Relaxed structures: amorphous SiO2/HfO2 with an oxide layer of 75% Mg and 25% Cs

Each slab has the added oxide between SiO2 below and HfO2 above. Learned potentials melted, quenched and relaxed it. DFT then relaxed only its middle, for up to 12 steps.

A slab (Cs2Hf24Mg6O103Si24), relaxed in r2SCAN:
159
Lattice="10.5 0 0 0 10.5 0 0 0 29" pbc="T T F"
O 5.676 0.878 5.296
O 5.989 3.707 5.428
O 4.788 8.552 5.512
O 7.83 5.786 5.704
O 5.156 6.067 6.059
Si 5.198 10.013 6.115
Si 5.959 2.256 6.178
Si 6.423 5.077 6.204
O -0.001 6.681 6.151
O 2.629 6.923 6.191
Si 4.192 7.309 6.418
O 2.158 2.069 6.573
O 1.403 4.589 6.568
Si 8.938 6.659 6.558
O 8.448 8.192 6.552
O 8.978 0.225 6.786
O 7.445 2.252 6.802
O 3.774 10.405 6.784
Si 1.363 6.176 6.891
O 10.113 2.678 7.094
O 6.44 9.789 7.136
O 4.737 2.256 7.278
Si 1.163 3.161 7.254
Si 8.029 9.513 7.344
Si 3.377 1.341 7.368
Si 8.837 1.728 7.399
O 6.666 4.734 7.798
O 4.245 7.67 8.016
O 8.926 6.031 8.069
O 1.363 6.406 8.519
O 6.693 7.176 8.639
O 1.645 3.34 8.81
Si 7.486 5.762 8.752
O 2.813 1.052 8.866
O 8.643 1.626 9.006
O 8.263 9.516 8.955
Si 5.213 7.354 9.256
Si 2.013 2.095 9.805
O 4.196 6.134 9.797
Si 2.514 6.429 9.765
Si 8.18 0.301 9.934
O 5.198 8.648 10.195
O 7.649 5.449 10.305
O 6.649 0.423 10.457
O 2.364 7.828 10.551
O 2.009 5.205 10.699
O 9.214 7.666 11.099
O 9.163 10.44 11.169
O 1.7 1.865 11.277
Si 5.879 9.684 11.279
O 9.905 5.185 11.447
Si 8.601 6.174 11.487
Si 0.932 5.332 11.918
Si 9.623 9.039 11.923
O 0.757 9.268 11.97
Si 1.911 8.144 12.099
O 6.869 8.861 12.156
O 4.735 10.401 12.177
Cs 4.86 4.641 12.493
O 1.221 6.764 12.625
O 7.734 6.123 12.805
O 1.295 4.107 12.875
O 3.132 8.574 13.054
Mg 1.396 1.342 13.541
O 9.187 8.818 13.452
Mg 7.453 7.882 13.632
Si 4.023 9.883 13.572
Cs 8.111 2.608 13.962
O 3.058 0.54 14.09
O 10.342 0.635 14.432
Si 1.384 4.228 14.515
O 5.116 9.431 14.728
O 2.507 5.357 14.8
O 1.81 2.751 14.917
O 10.482 4.846 14.985
O 4.949 6.144 15.042
O 5.529 1.463 15.306
Hf 9.52 9.695 15.315
O 7.577 10.207 15.425
Mg 3.588 1.947 15.522
O 7.947 7.318 15.45
Si 5.993 0.005 15.739
O 0.254 8.023 15.834
Si 3.697 5.428 15.887
O 4.229 3.895 16.12
O 7.901 4.8 16.112
Hf 9.581 6.226 16.109
Hf 6.451 6.224 16.278
O 3.394 6.356 17.178
O 5.748 10.139 17.342
O 3.352 1.579 17.438
O 9.86 10.052 17.427
O 9.822 4.885 17.709
O 6.181 7.551 17.73
O 2.602 9.414 17.744
O 6.064 4.922 17.837
O 9.356 7.409 17.832
Hf 0.816 8.59 17.815
Hf 7.898 3.679 17.915
Mg 4.35 8.482 18.062
O 6.42 2.314 18.201
O 9.263 2.275 18.207
Hf 4.387 3.243 18.159
O 2.513 4.064 18.151
Mg 0.659 3.383 18.391
Mg 7.814 8.514 18.389
O 1.067 7.004 18.997
Hf 2.751 0.564 19.088
Hf 5.951 0.607 19.242
Hf 9.81 0.618 19.217
O 1.058 1.653 19.21
Hf 2.664 5.737 19.246
Hf 9.64 6.057 19.4
Hf 5.986 6.197 19.453
O 4.23 7.104 19.525
O 7.847 10.157 19.553
O 4.338 1.821 19.674
O 8.002 4.521 19.699
O 0.738 9.661 19.665
O 4.456 9.786 19.683
O 4.462 4.565 19.784
O 7.808 7.097 19.773
O 0.757 4.671 19.88
O 2.622 0.46 21.415
O 6.122 0.463 21.415
O 9.615 0.465 21.416
O 2.623 5.71 21.414
O 6.121 5.713 21.413
O 9.614 5.714 21.414
O 2.627 3.184 21.606
O 6.127 3.186 21.611
O 9.626 3.188 21.611
O 2.628 8.434 21.607
O 6.128 8.437 21.612
O 9.626 8.438 21.611
Hf 0.877 4.3 21.898
Hf 4.377 4.301 21.898
Hf 7.875 4.304 21.901
Hf 0.877 9.55 21.899
Hf 4.378 9.551 21.899
Hf 7.876 9.554 21.903
Hf 2.627 1.715 22.998
Hf 6.127 1.716 23.001
Hf 9.626 1.718 23
Hf 2.627 6.964 22.997
Hf 6.127 6.964 23
Hf 9.626 6.967 22.999
O 0.873 0.421 23.368
O 4.377 0.421 23.371
O 7.872 0.424 23.375
O 0.879 2.862 23.424
O 4.375 2.863 23.425
O 7.878 2.866 23.427
O 0.873 5.671 23.366
O 4.376 5.67 23.37
O 7.872 5.674 23.373
O 0.879 8.112 23.424
O 4.376 8.112 23.425
O 7.878 8.115 23.427

A slab (Cs2Hf24Mg6O103Si24), relaxed in r2SCAN:
159
Lattice="10.5 0 0 0 10.5 0 0 0 28" pbc="T T F"
O 1.223 1.496 5.047
O 0.797 4.043 5.04
O 8.543 4.627 5.016
O 10.306 6.548 5.038
O 3.434 2.932 5.331
O 5.775 4.204 5.277
O 0.224 9.252 5.375
Si 10.056 5 5.52
Si 1.808 2.898 5.656
Si 1.114 0.074 5.828
Si 7.151 4.893 5.84
O 6.842 6.506 5.872
O 2.092 7.518 5.868
Si 0.482 7.724 5.92
O 2.669 10.062 5.881
Si 4.738 3.371 6.234
O 4.549 8.046 6.178
Si 3.081 8.616 6.516
Si 5.918 7.465 6.809
O 5.706 2.26 7.004
O 0.391 0.531 7.196
O 10.038 4.964 7.151
O 1.788 3.089 7.293
O 7.397 4.171 7.286
O 6.677 8.809 7.29
O 8.363 1.619 7.381
O 4.088 4.281 7.43
O 0.072 7.45 7.495
Si 7.131 2.637 7.771
Si 9.507 0.617 8.004
O 5.611 6.534 8.101
O 2.691 8.867 8.081
O 8.942 9.605 8.108
Si 2.647 4.184 8.165
O 1.87 5.605 8.155
Si 0.286 5.98 8.176
Si 7.537 9.067 8.636
O 7.079 2.517 9.36
O 9.613 1.316 9.495
O 7.433 7.69 9.519
Si 5.896 7.054 9.633
Si 3.358 8.955 9.58
O 2.988 3.776 9.655
O 10.255 5.826 9.68
O 4.839 8.295 9.718
O 7.008 10.225 9.662
O 3.429 0.059 9.842
Si 8.419 2.219 10.231
O 8.931 3.693 10.557
O 5.823 5.985 10.832
O 2.515 8.313 10.819
Si 10.069 4.748 10.887
Si 2.431 3.56 11.128
O 0.827 3.763 11.137
Si 6.796 0.164 11.248
Si 3.753 0.713 11.296
O 5.344 0.891 11.379
Cs 9.964 8.729 11.358
O 7.961 1.356 11.515
O 2.877 2.068 11.517
O 9.698 5.689 12.131
O 2.933 4.658 12.171
Si 6.196 5.391 12.334
O 7.145 9.514 12.268
O 6.801 3.948 12.379
Si 2.964 8.581 12.449
O 3.132 10.254 12.445
O 4.338 7.974 12.89
O 7.289 6.494 13.024
O 1.679 8.232 13.342
O 4.939 5.503 13.432
Si 8.801 5.992 13.471
Si 3.556 4.64 13.674
Mg 7.669 2.933 13.802
Cs 1.125 1.325 13.859
O 6.436 1.379 14.041
O 3.921 3.102 14.043
Mg 7.189 10.1 14.096
O 8.725 4.633 14.315
O 9.676 7.039 14.317
Mg 5.505 7.475 14.317
O 2.45 5.218 14.748
Mg 1.255 6.919 14.66
O 8.904 9.933 15.099
O 9.127 2.329 15.167
Hf 5.182 2.173 15.264
O 5.994 9.156 15.263
O 6.599 3.497 15.696
O 5.997 6.434 15.848
Mg 9.511 8.264 15.786
Hf 8.97 4.158 16.305
O 0.913 7.997 16.418
Hf 9.108 0.816 16.47
O 4.205 0.893 16.618
O 3.995 3.481 16.684
O 0.241 5.14 16.744
O 0.578 0.536 16.819
O 7.037 0.802 16.813
Hf 5.606 4.917 16.924
Hf 2.264 4.604 16.999
O 3.719 5.999 17
Hf 5.572 9.784 17.042
O 3.745 8.823 17.153
O 7.641 5.213 17.324
Hf 1.927 9.58 17.409
O 9.044 7.889 17.642
O 8.956 2.737 17.715
O 2.02 2.964 18.143
Hf 0.296 6.863 18.321
O 5.997 8.282 18.291
Hf 3.892 2.01 18.361
O 5.68 3.086 18.474
Hf 7.499 6.887 18.468
Hf 3.857 7.238 18.495
Mg 0.497 1.691 18.595
Hf 7.247 1.85 18.56
O 9.015 0.539 18.812
O 2.066 5.707 18.791
O 1.857 8.212 18.801
O 2.296 0.464 18.872
O 5.545 0.53 18.913
O 5.555 5.856 18.872
O 9.236 5.829 19.066
O 0.362 1.685 20.558
O 3.869 1.682 20.553
O 7.374 1.682 20.553
O 0.372 6.937 20.567
O 3.878 6.936 20.558
O 7.373 6.935 20.562
O 3.873 4.408 20.744
O 0.369 4.411 20.756
O 7.372 4.407 20.753
O 0.367 9.657 20.759
O 3.868 9.656 20.752
O 7.372 9.654 20.754
Hf 2.118 0.274 21.041
Hf 5.621 0.27 21.035
Hf 9.118 0.274 21.042
Hf 2.123 5.527 21.042
Hf 5.622 5.526 21.041
Hf 9.12 5.527 21.048
Hf 0.368 2.939 22.142
Hf 3.87 2.939 22.135
Hf 7.369 2.934 22.139
Hf 3.871 8.188 22.145
Hf 7.37 8.187 22.149
Hf 0.369 8.19 22.152
O 2.118 1.647 22.509
O 5.621 1.643 22.504
O 9.116 1.644 22.515
O 2.128 6.895 22.517
O 5.621 6.892 22.518
O 9.119 6.894 22.524
O 2.123 4.087 22.564
O 5.617 4.085 22.565
O 9.118 4.086 22.572
O 2.119 9.338 22.573
O 5.62 9.336 22.568
O 9.118 9.338 22.576

A slab (Cs2Hf24Mg6O103Si24), relaxed in r2SCAN:
159
Lattice="10.5 0 0 0 10.5 0 0 0 29" pbc="T T F"
O 5.078 5.465 5.424
O 4.267 8.167 5.37
O 4.216 2.88 5.499
O 3.462 0.288 5.613
O 9.48 2.924 5.811
O 1.594 2.156 5.893
O 6.843 3.628 5.863
Si 5.203 6.975 6.049
O 1.657 8.867 6.009
Si 5.261 3.991 6.124
Si 3.259 9.254 6.121
O 10.28 0.239 6.246
Si 3.172 1.799 6.17
O 6.788 7.422 6.152
O 8.656 5.58 6.333
Si 0.085 1.847 6.442
Si 8.335 3.964 6.437
O 9.494 8.159 6.382
Si 0.212 9.227 6.733
Si 8.275 7.118 6.814
O 4.516 6.729 7.489
O 4.916 3.97 7.736
O 3.715 9.208 7.691
O 3.427 1.845 7.781
O 0.013 2.103 8.043
O 8.313 3.641 8.018
O 8.092 7.309 8.434
O 0.502 9.185 8.351
Si 3.869 7.798 8.489
Si 4.4 2.756 8.709
Si 9.313 2.744 8.911
O 2.362 7.375 8.917
O 5.733 1.923 9.104
O 0.073 6.424 9.105
Si 0.891 7.852 9.303
O 8.38 1.603 9.525
Si 7.691 6.887 9.915
O 3.652 3.268 9.984
O 10.139 3.755 10.006
O 4.406 8.165 9.956
Si 6.859 1.339 10.099
O 6.172 6.493 10.125
Si 10.001 5.395 10.22
O 6.685 10.225 10.226
O 8.414 5.511 10.295
O 8.162 8.134 10.832
O 0.759 8.231 10.875
Cs 1.803 0.768 11.053
Si 5.136 7.278 11.104
Mg 3.532 4.407 11.44
Si 7.172 9.268 11.458
O 6.859 1.896 11.626
O 0.024 5.838 11.697
O 4.394 6.122 11.902
O 5.892 8.409 12.006
O 9.466 1.882 12.202
O 1.788 3.962 12.151
Mg 10.474 3.426 12.27
Si 0.455 7.375 12.284
O 7.908 10.177 12.572
Si 8.043 1.373 12.708
O 1.894 7.22 13.034
O 9.854 8.058 13.177
O 3.964 3.748 13.338
Si 2.383 3.638 13.669
Mg 5.046 5.369 13.723
O 1.542 2.263 13.957
O 7.665 1.732 14.189
Cs 4.945 1.088 14.525
O 1.918 5.063 14.521
O 6.748 5.154 14.479
Si 2.469 6.654 14.464
O 4.045 6.757 14.722
Hf 8.667 8.634 14.821
O 6.796 8.483 14.883
O 1.783 10.069 15.532
O 1.688 7.386 15.672
Mg 8.611 1.802 15.841
Si 6.634 4.538 15.938
O 9.192 7.095 15.878
Hf 1.457 1.56 16.035
O 2.787 3.032 16.01
O 9.114 10.205 15.994
O 5.285 3.668 16.141
Mg 5.622 7.561 16.084
O 10.389 2.834 16.21
Mg 1.442 4.471 16.368
O 7.922 3.726 16.498
Si 1.674 8.793 16.494
O 6.35 5.875 16.992
O 0.367 8.585 17.486
O 0.481 0.94 17.724
Hf 4.088 3.268 17.739
O 0.127 5.064 17.654
O 2.807 8.85 17.665
O 5.533 8.886 17.654
O 2.892 1.354 17.767
O 8.348 1.487 17.844
O 2.799 4.898 17.788
Hf 9.543 6.787 17.768
O 5.399 1.545 18.017
Hf 9.257 3.501 18.132
Hf 9.45 10.192 18.146
Hf 4.283 10.346 18.345
O 8.361 8.323 18.365
O 8.231 5.37 18.627
Si 6.554 5.454 18.628
O 5.729 4.091 18.83
O 0.445 3.183 19.317
Hf 1.551 1.448 19.42
Hf 6.932 1.539 19.397
Hf 1.638 5.07 19.384
O 0.317 6.83 19.442
Hf 6.662 8.649 19.39
O 6.164 6.74 19.495
Hf 1.609 8.419 19.463
O 0.336 10.069 19.712
O 8.22 3.033 19.847
O 2.986 3.136 19.773
O 5.581 10.308 19.85
O 8.092 10.345 19.78
O 2.814 6.761 19.89
O 2.926 10.213 19.87
O 1.776 1.47 21.513
O 7.025 1.467 21.514
O 1.776 4.968 21.515
O 7.023 4.969 21.515
O 1.775 8.469 21.512
O 7.026 8.465 21.512
O 4.303 1.469 21.714
O 9.555 1.466 21.713
O 4.303 4.972 21.713
O 9.553 4.963 21.714
O 4.304 8.47 21.711
O 9.554 8.466 21.711
Hf 3.193 3.22 21.998
Hf 8.442 3.215 21.999
Hf 3.192 6.721 21.998
Hf 8.443 6.716 21.998
Hf 3.193 10.218 21.998
Hf 8.444 10.217 21.998
Hf 0.531 1.464 23.101
Hf 5.778 1.467 23.1
Hf 0.529 4.964 23.101
Hf 5.778 4.969 23.102
Hf 0.528 8.465 23.099
Hf 5.781 8.467 23.1
O 1.827 3.216 23.471
O 4.633 3.221 23.526
O 7.073 3.217 23.47
O 9.885 3.214 23.526
O 1.827 6.719 23.472
O 4.636 6.721 23.525
O 7.077 6.72 23.472
O 9.886 6.715 23.523
O 1.827 10.217 23.471
O 4.635 10.217 23.525
O 7.075 10.22 23.47
O 9.885 10.215 23.525

A slab (Cs2Hf24Mg6O103Si24), relaxed in r2SCAN:
159
Lattice="10.5 0 0 0 10.5 0 0 0 29" pbc="T T F"
O 6.141 0.869 5.461
O 5.346 5.989 5.639
O 4.824 8.987 5.582
O 8.602 1.873 5.748
O 6.362 3.542 5.688
O 3.577 0.885 6.082
Si 7.016 2.098 6.088
Si 4.957 0.007 6.189
O 0.947 1.643 6.222
O 10.083 3.88 6.211
Si 5.143 7.518 6.249
O 1.465 5.712 6.316
O 9.335 6.486 6.272
Si 9.977 2.309 6.557
Si 5.979 4.816 6.618
O 6.708 7.78 6.729
Si 10.425 5.354 6.767
Si 2.174 0.802 6.902
O 1.809 9.721 6.874
Si 7.979 6.825 7.147
O 3.753 7.246 7.112
O 7.331 5.355 7.337
Si 2.366 6.455 7.466
O 6.782 2.084 7.701
O 5.356 10.391 7.787
O 5.014 4.557 7.898
O 1.222 7.476 8.011
O 9.706 1.882 8.103
Si 1.21 9.049 8.221
O 10.347 5.186 8.383
O 2.41 1.189 8.498
O 8.545 7.534 8.467
O 10.334 9.829 8.496
Si 6.513 0.741 8.558
O 2.702 5.34 8.593
O 7.905 10.429 8.576
Si 9.359 0.531 8.938
Si 4.13 4.897 9.214
O 2.303 9.232 9.344
Si 3.679 1.669 9.621
O 3.807 3.274 9.69
O 5.521 1.231 9.803
Si 10.411 5.419 9.997
Si 8.363 7.398 10.103
O 8.892 5.885 10.432
O 9.363 0.925 10.476
O 4.589 5.724 10.482
O 0.868 6.67 10.517
O 6.825 7.72 10.488
O 4.486 8.818 10.55
O 0.436 4.074 10.701
Si 3.061 9.555 10.681
O 3.219 0.669 10.823
O 9.225 8.402 11.047
Si 5.75 8.414 11.493
Mg 6.217 1.123 11.82
O 2.145 8.845 11.808
Si 1.466 7.352 11.853
Si 9.486 0.98 12.103
Si 4.239 6.016 12.059
Si 0.813 3.581 12.237
O 2.403 3.216 12.319
O 2.697 6.423 12.327
O 6.114 9.711 12.337
O 4.869 2.195 12.448
O 10.477 2.193 12.46
O 5.229 7.216 12.487
O 8.003 1.068 12.731
Si 9.546 8.64 12.664
O 10.212 10.132 12.659
O 4.474 4.762 13.002
O 0.303 7.548 13.004
Si 3.847 3.195 13.081
O 0.377 4.648 13.294
O 8.342 8.532 13.667
Mg 7.18 10.075 14.032
O 3.797 3.074 14.69
O 6.834 3.576 14.687
Mg 0.512 5.934 14.668
Cs 3.734 8.558 14.834
Mg 7.391 5.42 14.896
Cs 9.563 2.666 15.323
O 5.987 0.46 15.377
Mg 4.096 5.032 15.367
O 9.239 5.774 15.478
O 2.249 5.688 15.645
Hf 5.606 2.495 15.65
O 5.773 6.086 15.666
O 4.814 4.035 16.985
O 6.921 2.115 17.217
O 4.148 1.584 17.348
O 0.57 7.123 17.34
O 0.874 1.746 17.44
O 4.075 9.563 17.383
O 0.782 9.76 17.438
Hf 9.281 6.03 17.475
O 7.571 7.191 17.461
Hf 5.902 0.251 17.639
O 4.014 6.672 17.615
O 7.795 10.065 17.567
Hf 2.097 5.799 17.664
Hf 5.955 5.753 17.711
O 7.856 4.602 17.789
Hf 2.431 0.328 17.896
O 0.222 4.595 17.913
Mg 9.634 0.364 17.993
O 2.565 4.139 18.749
Hf 4.242 3.014 18.843
Hf 0.788 2.977 18.937
Hf 7.437 2.998 18.949
Hf 4.132 8.213 18.985
Hf 0.628 8.402 18.994
Hf 7.724 8.503 19.008
O 9.337 2.061 19.23
O 5.863 9.404 19.159
O 5.812 4.226 19.263
O 5.872 1.599 19.408
O 2.256 6.941 19.416
O 5.858 6.94 19.429
O 9.384 6.947 19.393
O 2.436 9.466 19.359
O 9.479 9.505 19.392
O 2.465 1.69 19.452
O 0.627 2.849 21.092
O 7.629 2.849 21.089
O 4.121 2.852 21.09
O 0.626 8.099 21.087
O 4.121 8.101 21.087
O 7.629 8.099 21.085
O 0.63 0.323 21.282
O 4.129 0.326 21.281
O 7.63 0.324 21.283
O 0.632 5.571 21.283
O 4.129 5.575 21.282
O 7.631 5.573 21.277
Hf 2.379 1.443 21.575
Hf 5.88 1.441 21.573
Hf 9.381 1.441 21.575
Hf 2.379 6.692 21.573
Hf 5.881 6.691 21.568
Hf 9.382 6.69 21.57
Hf 0.63 4.106 22.676
Hf 4.129 4.109 22.674
Hf 7.631 4.107 22.67
Hf 0.629 9.354 22.672
Hf 4.129 9.358 22.671
Hf 7.63 9.353 22.67
O 2.378 2.816 23.047
O 5.879 2.817 23.041
O 9.38 2.813 23.045
O 2.377 8.065 23.043
O 5.88 8.065 23.036
O 9.379 8.062 23.039
O 2.381 0.007 23.101
O 5.88 0.005 23.1
O 9.38 0.004 23.102
O 2.382 5.258 23.103
O 5.883 5.257 23.097
O 9.379 5.256 23.099

A slab (Cs2Hf24Mg6O103Si24), relaxed in r2SCAN:
159
Lattice="10.5 0 0 0 10.5 0 0 0 29" pbc="T T F"
O 1.266 4.502 5.392
O 0.423 7.21 5.5
O 9.204 5.132 5.569
O 2.024 1.841 5.717
O 6.231 4.824 5.757
O 7.524 7.031 5.826
O 1.295 9.807 5.785
O 9.134 9.117 5.94
O 6.347 9.361 5.907
Si 0.225 5.643 5.956
O 3.734 3.728 6.101
Si 2.143 3.384 6.221
Si 7.704 5.474 6.163
Si 0.193 8.676 6.225
O 3.873 10.435 6.309
Si 7.675 8.526 6.387
Si 2.305 0.413 6.451
Si 4.957 4.532 6.785
Si 5.14 9.681 6.982
O 4.251 5.845 7.424
O 0.579 5.734 7.55
O 7.866 5.01 7.712
O 4.654 8.32 7.721
O 1.551 3.405 7.763
O 0.396 8.59 7.817
O 2.048 0.667 8.034
O 5.615 3.677 8.002
O 7.579 8.41 8.012
O 5.914 10.472 8.184
O 7.849 2.363 8.451
Si 7.139 3.821 8.531
Si 4.088 7.032 8.511
Si 1.022 4.642 8.675
O 2.556 7.418 8.861
Si 7.001 9.549 9.007
Si 1.189 8.236 9.165
O 8.208 0.025 9.505
O 2.436 4.837 9.542
Si 2.305 0.435 9.596
O 5.118 6.599 9.677
O 3.897 0.389 9.848
Si 7.854 1.566 9.921
O 10.444 4.713 9.853
O 6.744 4.434 10.031
O 1.578 9.551 10.009
O 0.102 7.405 10.066
O 6.29 8.978 10.338
O 6.268 1.576 10.4
O 1.7 1.535 10.627
Si 5.713 5.518 10.738
Si 0.097 6.005 10.888
Si 4.894 1.026 10.955
O 8.76 2.157 11.055
Si 2.682 4.948 11.15
O 4.281 5.01 11.428
O 1.579 6.077 11.62
O 4.03 2.139 11.769
O 9.335 5.66 11.787
Si 2.405 2.171 11.949
O 6.688 6.116 11.886
Si 5.819 8.939 11.917
O 2.046 3.719 12.013
O 4.587 7.935 12.165
O 5.085 10.463 12.169
Cs 9.89 9.851 12.265
Mg 9.165 3.264 12.549
Si 8.018 5.849 12.8
O 7.052 9.004 12.899
O 2.15 1.319 13.314
O 8.038 4.454 13.627
O 10.365 2.477 13.735
Mg 4.033 0.622 13.846
O 8.484 6.966 13.805
Hf 4.102 7.548 14.136
Si 1.06 1.897 14.599
O 3.621 9.395 14.707
O 5.815 7.176 14.765
Hf 7.409 8.461 14.925
O 9.03 9.717 14.947
O 3.141 6.316 15.24
O 1.992 2.922 15.402
Mg 8.836 5.614 15.375
O 0.627 0.623 15.475
O 4.451 1.5 15.534
Mg 1.899 4.892 15.634
O 0.199 5.72 15.705
O 6.171 9.765 15.738
Cs 7.565 1.964 15.988
Si 10.136 9.953 16.106
O 8.223 7.243 16.367
O 0.543 8.661 16.427
Hf 4.38 10.096 16.505
Hf 3.62 2.605 17.082
O 2.942 4.443 17.26
Hf 0.156 6.927 17.315
Mg 3.767 6.528 17.362
O 2.687 0.774 17.461
O 9.326 10.408 17.45
O 8.966 5.081 17.646
O 5.696 6.122 17.766
O 4.247 8.562 17.832
O 5.502 0.467 18.043
O 5.368 3.158 18.018
O 1.853 6.449 18.084
Hf 7.532 6.614 18.201
O 9.484 7.759 18.765
O 0.532 2.832 18.978
O 7.064 8.397 19.008
O 7.724 2.608 19.178
O 3.116 2.725 19.177
Hf 2.046 4.586 19.213
Mg 5.477 4.839 19.226
Hf 1.896 1.134 19.271
Hf 9.254 3.927 19.311
Hf 5.341 9.341 19.333
Hf 8.955 9.575 19.263
Hf 5.968 1.875 19.433
O 0.204 0.084 19.82
O 0.211 5.287 19.847
O 7.389 5.313 19.801
O 3.739 5.413 19.846
O 3.79 0.199 19.914
O 7.119 0.17 19.892
O 2.005 4.05 21.462
O 5.509 4.041 21.465
O 9.005 4.045 21.462
O 2 9.296 21.461
O 5.507 9.292 21.467
O 8.997 9.295 21.465
O 2.004 6.572 21.647
O 2.006 1.32 21.663
O 5.506 1.317 21.67
O 9.004 1.32 21.666
O 5.503 6.566 21.655
O 9.001 6.569 21.651
Hf 0.252 5.455 21.94
Hf 3.751 5.453 21.945
Hf 7.253 5.45 21.945
Hf 0.253 0.205 21.951
Hf 3.753 0.205 21.957
Hf 7.255 0.203 21.958
Hf 2.006 2.791 23.047
Hf 9.007 2.791 23.049
Hf 2.002 8.036 23.041
Hf 5.504 8.033 23.045
Hf 9.002 8.034 23.044
Hf 5.507 2.788 23.052
O 0.255 4.08 23.413
O 3.753 4.079 23.417
O 7.257 4.078 23.42
O 0.248 9.325 23.416
O 3.748 9.324 23.419
O 7.251 9.322 23.425
O 0.257 1.639 23.478
O 3.755 1.639 23.484
O 7.257 1.637 23.486
O 0.253 6.884 23.467
O 3.75 6.884 23.471
O 7.252 6.882 23.472

A slab (Cs2Hf24Mg6O103Si24), relaxed in r2SCAN:
159
Lattice="10.5 0 0 0 10.5 0 0 0 29" pbc="T T F"
O 4.432 2.27 5.384
O 1.666 3.479 5.501
O 6.175 0.134 5.67
O 9.395 3.806 5.729
O 7.003 2.709 5.802
Si 5.783 1.675 6.112
Si 3.135 2.977 6.117
O 8.606 9.774 6.053
O 7.207 5.324 6.344
O 6.801 7.912 6.326
O 0.163 8.031 6.376
Si 0.353 3.848 6.453
Si 7.929 3.869 6.455
Si 7.053 9.508 6.496
O 0.58 0.2 6.61
O 3.737 4.37 6.683
O 2.503 6.864 6.829
Si 10.016 9.482 6.793
O 2.725 1.775 7.123
O 0.433 5.36 7.069
Si 6.63 6.561 7.231
Si 0.928 6.899 7.282
Si 3.577 5.791 7.428
O 5.041 6.431 7.52
Si 1.262 1.297 7.613
O 0.365 2.667 7.599
O 5.627 1.62 7.746
O 8.175 3.65 8.042
O 6.676 9.743 8.069
O 9.646 9.429 8.361
O 7.392 6.573 8.676
Si 6.426 0.661 8.804
O 0.65 7.372 8.838
O 2.892 5.455 8.86
O 1.536 0.612 9.041
O 7.923 1.244 9.066
Si 8.068 2.812 9.434
Si 10.225 8.522 9.552
O 1.048 4.003 9.728
O 3.506 3.094 9.925
Si 2.591 4.359 9.988
Si 8.245 6.433 10.059
O 5.608 0.626 10.187
O 9.367 2.754 10.338
O 9.399 5.301 10.319
O 9.002 7.82 10.343
O 6.845 3.48 10.452
Si 1.603 0.094 10.557
Si 10.308 3.991 10.703
O 0.511 9.375 10.671
O 3.037 9.867 10.82
Mg 4.925 2.468 10.875
O 7.213 6.079 11.252
O 2.567 5.179 11.419
O 3.892 7.374 11.512
O 1.317 1.296 11.569
Si 6.66 4.633 11.696
Si 6.099 0.197 11.801
O 5.05 4.837 11.79
O 7.622 0.023 11.94
Si 3.706 8.925 11.962
Si 3.811 5.891 12.145
O 0.304 3.724 12.222
O 5.21 9.398 12.257
O 5.317 1.46 12.49
Si 1.151 2.384 12.79
Cs 0.267 7.095 12.999
O 7.23 4.092 13.102
O 2.643 2.859 13.265
O 2.741 9.019 13.254
O 3.605 5.974 13.748
Mg 4.146 1.701 13.986
O 0.413 1.756 14.031
Cs 8.543 0.454 14.469
Mg 3.35 4.203 14.461
O 5.118 3.356 14.577
Si 6.46 4.244 14.609
O 6.269 5.817 14.848
Si 2.531 9.473 14.841
O 2.958 0.523 15.004
O 0.945 9.145 15.132
Mg 4.702 6.843 15.225
Mg 1.472 2.119 15.593
O 3.54 8.399 15.623
O 7.444 3.643 15.798
O 10.094 6.824 15.801
Mg 9.08 5.156 16.005
O 2.882 3.436 16.122
O 10.325 3.565 16.194
Hf 0.181 8.33 16.824
O 8.63 9.023 17.318
O 5.19 1.501 17.442
O 5.034 6.77 17.387
O 1.977 9.65 17.37
O 8.649 1.367 17.503
O 8.139 6.304 17.461
O 1.742 7.089 17.548
Hf 6.943 2.623 17.603
O 5.367 9.271 17.56
O 1.566 1.849 17.675
Hf 3.606 2.857 17.83
Hf 3.467 8.357 17.761
Hf 10.174 2.805 17.939
Hf 6.978 8.028 17.903
O 5.479 3.951 18.141
O 8.318 3.746 18.558
O 0.163 4.52 18.869
O 3.145 4.538 18.872
O 0.029 9.555 18.924
Hf 8.79 0.012 19.048
Hf 1.691 0.269 19.035
Hf 5.269 0.191 19.087
Hf 4.964 5.634 19.051
Hf 8.803 5.587 19.148
Hf 1.602 5.881 19.111
O 3.493 9.647 19.343
O 7.048 9.432 19.39
O 3.464 1.65 19.53
O 6.86 1.567 19.497
O 10.354 1.501 19.614
O 6.833 6.66 19.554
O 10.334 6.89 19.596
O 3.435 6.978 19.551
O 1.649 0.416 21.221
O 5.15 0.42 21.221
O 8.657 0.416 21.222
O 1.648 5.666 21.222
O 5.147 5.669 21.22
O 8.656 5.668 21.222
O 1.648 2.945 21.418
O 5.145 2.947 21.414
O 8.646 2.945 21.419
O 1.645 8.194 21.421
O 5.145 8.196 21.418
O 8.642 8.194 21.42
Hf 3.396 1.833 21.705
Hf 6.895 1.835 21.706
Hf 10.397 1.831 21.705
Hf 3.394 7.084 21.707
Hf 6.893 7.083 21.708
Hf 10.394 7.081 21.708
Hf 1.648 4.418 22.806
Hf 5.146 4.419 22.805
Hf 8.649 4.418 22.806
Hf 1.646 9.669 22.807
Hf 5.146 9.669 22.806
Hf 8.646 9.668 22.807
O 3.395 0.464 23.178
O 6.898 0.463 23.176
O 10.398 0.462 23.179
O 3.398 3.272 23.231
O 6.894 3.273 23.23
O 10.398 3.272 23.229
O 3.396 5.714 23.179
O 6.897 5.712 23.177
O 10.398 5.713 23.181
O 3.396 8.524 23.232
O 6.892 8.522 23.234
O 10.393 8.522 23.231
